Relaxed surfaces of Ca3PN (Pnma)

Miller indices refer to the conventional cell with roughly a = 6.7 Å, b = 9.4 Å, c = 6.6 Å. A slab's termination, or an adsorbate's site, needn't be the most stable one. Unless it was free, the lattice is the bulk crystal's, which may come from another functional.

A (100) slab (24 Ca, 8 N and 8 P atoms), relaxed in r2SCAN:
40
Lattice="6.6162 0 0 0 9.4037 0 0 0 27.8706" pbc="T T F"
Ca 5.402 4.779 7.836
Ca 5.402 9.327 7.836
Ca 2.864 7.053 8.76
N 3.465 4.771 8.919
N 3.465 9.335 8.919
Ca 3.41 2.351 8.997
P 6.428 2.351 9.001
P 6.54 7.053 9.183
Ca 1.374 0.217 10.258
Ca 1.374 4.485 10.258
Ca 4.662 4.972 10.94
Ca 4.662 9.133 10.94
P 3.209 2.351 11.993
Ca 0.391 7.053 12.189
Ca 6.259 2.351 12.265
N 0.02 4.72 12.263
N 0.02 9.386 12.263
P 3.325 7.053 12.519
Ca 1.948 0.287 13.632
Ca 1.948 4.415 13.632
Ca 5.256 4.989 14.238
Ca 5.256 9.117 14.238
P 0.016 2.351 15.351
N 3.328 0.018 15.608
N 3.328 4.684 15.608
Ca 2.951 7.053 15.606
Ca 3.699 2.351 15.682
P 6.517 7.053 15.877
Ca 1.354 0.27 16.931
Ca 1.354 4.432 16.931
Ca 4.682 4.919 17.612
Ca 4.682 9.187 17.612
P 3.232 2.351 18.687
Ca 0.102 7.053 18.873
P 3.12 7.053 18.869
N 0.157 0.069 18.952
N 0.157 4.633 18.952
Ca 6.172 2.351 19.111
Ca 2.094 0.077 20.035
Ca 2.094 4.625 20.035

A (001) slab (24 Ca, 8 N and 8 P atoms), relaxed in r2SCAN with the first 16 atoms held:
40
Lattice="6.7009 0 0 0 9.4037 0 0 0 27.7055" pbc="T T F"
Ca 3.228 2.351 11.767
N 3.35 0 12.199
P 0.25 2.351 12.246
N 3.35 4.702 12.199
P 6.451 7.053 12.152
Ca 3.473 7.053 12.631
Ca 5.301 0.324 13.579
Ca 5.301 4.377 13.579
Ca 1.951 0.324 14.126
Ca 1.951 4.377 14.126
Ca 0.123 7.053 15.075
N 0 0 15.507
P 3.6 2.351 15.46
N 0 4.702 15.507
P 3.101 7.053 15.554
Ca 6.578 2.351 15.939
Ca 2.109 0.074 7.799
Ca 2.109 4.628 7.799
Ca 6.542 7.053 8.656
P 3.393 2.351 8.93
N 0.172 4.72 8.906
N 0.172 9.385 8.906
P 3.142 7.053 8.968
Ca 6.514 2.351 9.078
Ca 4.727 4.907 10.209
Ca 4.727 9.199 10.209
Ca 1.363 4.959 10.907
Ca 1.363 9.147 10.907
Ca 4.714 4.959 16.799
Ca 4.714 9.147 16.799
Ca 1.377 4.907 17.496
Ca 1.377 9.199 17.496
Ca 3.164 2.351 18.627
P 6.493 7.053 18.737
P 0.043 2.351 18.775
N 3.522 4.72 18.799
N 3.522 9.385 18.799
Ca 3.192 7.053 19.05
Ca 5.459 0.074 19.906
Ca 5.459 4.628 19.906

A (121) slab (48 Ca, 16 N and 16 P atoms), relaxed in r2SCAN:
80
Lattice="9.4168 0 0 -0.1198 13.3075 0 0 0 28.0148" pbc="T T F"
Ca 9.338 2.192 7.905
Ca 4.714 4.415 7.919
Ca 0.134 8.835 7.907
Ca 4.63 11.035 7.948
Ca 7.112 6.659 8.854
N 0.07 0.256 9.007
Ca 2.47 0.324 8.989
N 4.78 6.354 9.022
N 0.042 6.907 9.005
N 4.66 12.977 9.025
P 2.348 3.323 9.062
P 7.148 9.936 9.142
Ca 7.054 12.989 9.099
P 7.084 3.393 9.199
Ca 2.41 6.59 9.178
P 2.428 9.826 9.298
Ca 5.007 1.775 10.42
Ca 9.323 4.805 10.354
Ca 4.823 8.454 10.379
Ca 0.279 11.466 10.364
Ca 9.312 1.427 11.027
Ca 5.003 5.175 11.021
Ca 9.3 8.126 10.98
Ca 4.367 11.827 11.039
Ca 2.424 3.331 11.982
P 2.337 0.127 12.16
Ca 7.069 10.341 12.206
P 7.01 0.023 12.278
P 2.549 6.567 12.333
P 7.23 6.583 12.32
N 4.768 3.243 12.373
N 0.085 3.379 12.361
Ca 2.377 9.565 12.438
N 4.725 9.895 12.38
N 0.014 10.039 12.362
Ca 7.134 3.284 12.642
Ca 0.171 5.359 13.647
Ca 4.532 1.297 13.705
Ca 5.094 7.958 13.708
Ca 0.288 11.936 13.732
Ca 0.356 1.999 14.31
Ca 4.48 4.668 14.282
Ca 9.091 8.646 14.307
Ca 4.598 11.245 14.367
Ca 7.171 0.013 15.373
N 0.12 0.053 15.642
N 0.043 6.709 15.634
Ca 2.391 7.039 15.577
P 7.295 3.274 15.737
N 4.754 6.565 15.652
P 2.22 10.037 15.682
P 6.956 10.021 15.695
N 4.684 13.225 15.654
Ca 7.116 6.263 15.809
P 2.551 3.169 15.855
Ca 2.345 13.273 16.033
Ca 4.992 1.869 16.988
Ca 0.401 4.777 16.976
Ca 4.885 8.478 17.035
Ca 9.182 11.429 16.994
Ca 9.298 1.522 17.595
Ca -0.054 8.15 17.636
Ca 4.489 5.138 17.651
Ca 4.862 11.799 17.661
P 2.34 6.778 18.717
Ca 2.358 10.014 18.837
P 7.101 13.211 18.815
Ca 7.131 3.615 18.916
P 7.037 6.668 18.873
Ca 2.418 2.972 19.026
N 4.818 3.041 19.008
N 0.108 3.627 18.99
N 4.726 9.697 19.01
N -0.011 10.25 18.993
P 2.42 13.281 18.953
Ca 7.073 9.945 19.16
Ca 4.967 1.105 20.11
Ca 0.138 5.569 20.066
Ca 4.634 7.769 20.108
Ca 0.054 12.189 20.096

A (210) slab (48 Ca, 16 N and 16 P atoms), relaxed in r2SCAN:
80
Lattice="6.6162 0 0 0 19.9655 0 0 0 27.6444" pbc="T T F"
Ca 0.628 8.438 7.917
Ca 4.49 6.286 7.971
Ca 5.439 16.314 7.967
Ca 2.803 18.587 8.245
P 6.473 18.952 8.522
P 3.346 8.788 8.645
Ca 1.799 12.005 8.65
Ca 1.594 1.718 8.993
N 6.431 6.662 9.075
N 3.52 16.649 9.103
Ca 5.049 11.258 9.367
Ca 4.876 1.324 9.548
P 3.392 4.113 9.718
P 6.565 14.222 9.78
Ca 6.295 4.484 10.036
Ca 3.704 14.49 10.024
N 2.95 19.922 10.121
Ca 1.944 6.714 10.442
Ca 1.397 16.685 10.439
N 3.221 12.15 10.466
N 0.122 2.188 10.614
Ca 5.217 7.725 10.824
Ca 4.666 17.861 10.781
Ca 2.686 9.883 11.233
Ca 0.714 19.839 11.268
P 3.458 0.247 11.83
P 6.456 10.139 11.764
Ca 1.386 12.926 11.886
Ca 1.944 2.997 12.027
N 3.223 7.779 12.228
N 0.12 17.765 12.221
Ca 4.746 12.522 12.492
Ca 5.24 2.63 12.613
P 0.059 5.414 12.792
P 3.242 15.402 12.762
Ca 6.17 15.56 12.981
Ca 3.738 5.636 13.134
Ca 1.288 7.891 13.671
Ca 2.044 17.877 13.704
N 0.012 13.329 13.767
N 3.32 3.4 13.877
Ca 5.352 18.818 13.94
Ca 4.596 8.838 13.973
Ca 0.43 11.093 14.511
Ca 2.862 1.17 14.664
P 6.55 1.328 14.883
P 3.367 11.316 14.853
Ca 1.932 14.099 15.031
Ca 1.438 4.208 15.152
N 6.531 8.951 15.416
N 3.428 18.93 15.423
Ca 5.252 13.732 15.618
Ca 4.694 3.803 15.759
P 0.15 16.482 15.815
P 3.148 6.591 15.881
Ca 5.994 6.847 16.412
Ca 4.022 16.856 16.376
Ca 1.909 9.004 16.82
Ca 1.358 18.834 16.863
N 3.43 14.541 17.031
Ca 4.705 0.045 17.205
N 6.529 4.579 17.178
Ca 5.253 10.016 17.203
N 6.258 16.773 17.523
Ca 0.396 2.239 17.62
Ca 2.987 12.246 17.608
P 3.257 2.507 17.865
P 0.084 12.617 17.927
Ca 1.568 15.406 18.096
Ca 1.741 5.472 18.277
N 0.212 0.08 18.541
N 3.123 10.067 18.569
Ca 4.902 15.012 18.652
Ca 5.107 4.724 18.995
P 0.038 7.942 18.999
P 3.164 17.744 19.123
Ca 6.111 18.108 19.4
Ca 2.131 0.415 19.677
Ca 3.936 8.292 19.728
Ca 1.182 10.443 19.673

A (210) slab (48 Ca, 16 N and 16 P atoms), relaxed in r2SCAN:
80
Lattice="6.6162 0 0 0 19.9655 0 0 0 27.6444" pbc="T T F"
Ca 0.621 8.373 7.863
Ca 4.449 6.28 7.986
Ca 5.431 16.316 7.96
Ca 2.791 18.594 8.241
P 6.486 18.904 8.548
P 3.306 8.84 8.645
Ca 1.811 11.88 8.714
Ca 1.629 1.764 8.981
N 6.404 6.666 9.068
N 3.516 16.64 9.103
Ca 5.071 11.259 9.401
Ca 4.902 1.312 9.509
P 6.57 14.157 9.722
P 3.392 4.175 9.814
Ca 6.303 4.488 10.024
Ca 3.706 14.485 10.025
N 2.968 19.939 10.108
Ca 1.378 16.662 10.423
Ca 1.915 6.75 10.469
N 3.238 12.144 10.474
N 0.129 2.188 10.599
Ca 5.209 7.727 10.817
Ca 4.661 17.868 10.775
Ca 0.727 19.831 11.24
Ca 2.711 9.893 11.287
P 3.464 0.257 11.82
P 6.473 10.141 11.763
Ca 1.389 12.941 11.899
Ca 1.923 2.994 12.036
N 3.229 7.786 12.232
N 0.122 17.758 12.224
Ca 4.751 12.529 12.503
Ca 5.225 2.632 12.587
P 0.058 5.434 12.803
P 3.238 15.377 12.76
Ca 6.16 15.575 13.011
Ca 3.729 5.62 13.099
Ca 1.306 7.907 13.68
Ca 2.054 17.862 13.701
N 0.007 13.337 13.761
N 3.315 3.392 13.883
Ca 5.362 18.834 13.944
Ca 4.614 8.822 13.964
Ca 0.42 11.11 14.545
Ca 2.852 1.154 14.633
P 3.366 11.295 14.841
P 6.546 1.352 14.884
Ca 1.443 4.201 15.142
Ca 1.917 14.098 15.058
N 6.537 8.944 15.412
N 3.43 18.937 15.421
Ca 5.231 13.736 15.608
Ca 4.697 3.789 15.745
P 0.156 16.472 15.825
P 3.165 6.589 15.881
Ca 6.02 6.837 16.358
Ca 4.036 16.865 16.404
Ca 1.901 9.003 16.828
Ca 1.353 18.827 16.87
N 3.437 14.542 17.046
Ca 4.686 0.067 17.222
N 6.546 4.586 17.171
Ca 5.223 9.98 17.176
N 6.276 16.756 17.536
Ca 0.398 2.245 17.62
Ca 2.995 12.242 17.621
P 0.084 12.555 17.83
P 3.262 2.572 17.922
Ca 1.593 15.418 18.135
Ca 1.763 5.471 18.244
N 0.208 0.09 18.541
N 3.096 10.063 18.577
Ca 4.937 14.965 18.663
Ca 5.119 4.849 18.93
P 6.614 7.89 19
P 3.178 17.791 19.096
Ca 6.099 18.101 19.404
Ca 2.123 0.413 19.685
Ca 1.141 10.45 19.658
Ca 3.929 8.357 19.782
